Relaxed point defects in Pt9Ga3B4 (P-62c)

Each is one defect in a periodic cell, named by the atoms that it adds and removes. Nearby atoms may have rearranged, and its site needn't be the most stable one. Unless it was free, the lattice is the bulk crystal's, which may come from another functional.

One Ga vacancy (B24Ga17Pt54), relaxed in r2SCAN:
95
Lattice="8.7293 0 -6.5402 -4.3647 7.5598 -6.5402 4.3647 7.5598 6.5402" pbc="T T T"
B 5.147 6.226 -9.831
B 2.774 7.569 -9.802
B 5.136 8.933 -9.819
Ga 7.074 3.737 -8.19
Pt 3.515 6.239 -8.175
Pt 5.94 7.527 -8.203
Pt 3.6 8.984 -8.173
Ga 6.317 11.826 -8.202
Ga -0.307 7.214 -8.063
Pt 4.742 4.102 -6.699
Pt 7.174 9.663 -6.718
B 5.142 6.222 -6.554
B 5.15 8.94 -6.556
B 2.746 7.582 -6.513
Pt 1.115 8.955 -6.547
Pt 7.162 5.514 -6.43
Pt 1.184 6.137 -6.382
Pt 4.751 11.052 -6.399
Pt 7.839 1.358 -4.897
Ga 6.286 3.302 -4.908
Ga 2.698 3.843 -4.895
B -0.018 5.107 -4.904
B 8.716 5.063 -4.935
Pt 3.643 6.154 -4.902
Pt 5.948 7.645 -4.921
Pt -2.821 7.653 -4.9
Ga 8.419 8.017 -4.931
Pt 3.517 8.908 -4.91
Ga 1.968 10.878 -4.903
Ga 7.081 11.395 -4.921
B 4.36 12.623 -4.888
Pt 7.964 13.72 -4.909
Pt 0.367 3.463 -3.423
Pt 9.085 3.49 -3.432
Pt -1.55 5.512 -3.42
Pt 7.164 5.508 -3.443
Pt 1.183 6.13 -3.428
Pt 9.876 6.172 -3.435
Pt 4.741 11.054 -3.41
Pt 2.798 13.07 -3.393
Pt 5.493 13.746 -3.375
B 5.141 6.205 -3.271
B 2.741 7.579 -3.305
B 5.143 8.934 -3.278
Pt 1.112 8.955 -3.273
Pt -1.573 9.653 -3.152
Pt 5.5 1.404 -3.075
Pt 2.801 2.092 -3.105
Pt 4.76 4.084 -3.093
Pt 9.876 8.965 -3.124
Pt 7.166 9.657 -3.131
Pt 0.369 11.657 -3.143
Pt 9.121 11.665 -3.132
Ga -0.31 7.213 -1.753
Pt 3.595 8.97 -1.656
B 0.022 10.052 -1.708
B 4.379 2.489 -1.569
Ga 7.08 3.766 -1.642
Ga 1.945 4.268 -1.641
Pt 3.513 6.227 -1.643
Ga 8.404 7.117 -1.642
Pt 5.939 7.519 -1.641
B 8.709 10.098 -1.641
Ga 2.717 11.311 -1.623
Ga 6.301 11.85 -1.614
Pt 1.144 8.965 -0.2
Pt 9.863 8.966 -0.156
Pt 0.409 11.653 -0.174
Pt 2.794 2.087 -0.123
Pt 4.737 4.093 -0.132
Pt 7.156 9.653 -0.146
B 0.781 1.365 0.022
B 5.135 6.209 -0.004
B 2.775 7.564 -0.024
B 11.503 7.573 0.007
B 5.128 8.927 -0.01
B 0.787 13.779 0.026
Pt 0.356 3.487 0.137
Pt 1.13 6.182 0.094
Pt 2.818 13.083 0.149
Pt 7.163 5.494 0.165
Pt 9.872 6.174 0.154
Pt 4.723 11.031 0.156
Ga 2.717 3.832 1.629
Pt 3.598 6.171 1.626
Pt 5.934 7.629 1.637
Pt 3.496 8.901 1.623
Ga 1.958 10.863 1.626
Ga 8.409 8.018 1.654
B 5.138 6.216 3.276
B 2.779 7.57 3.273
B 5.146 8.924 3.278
Pt 3.511 6.223 4.906
Pt 5.94 7.514 4.929
Pt 3.607 8.964 4.913
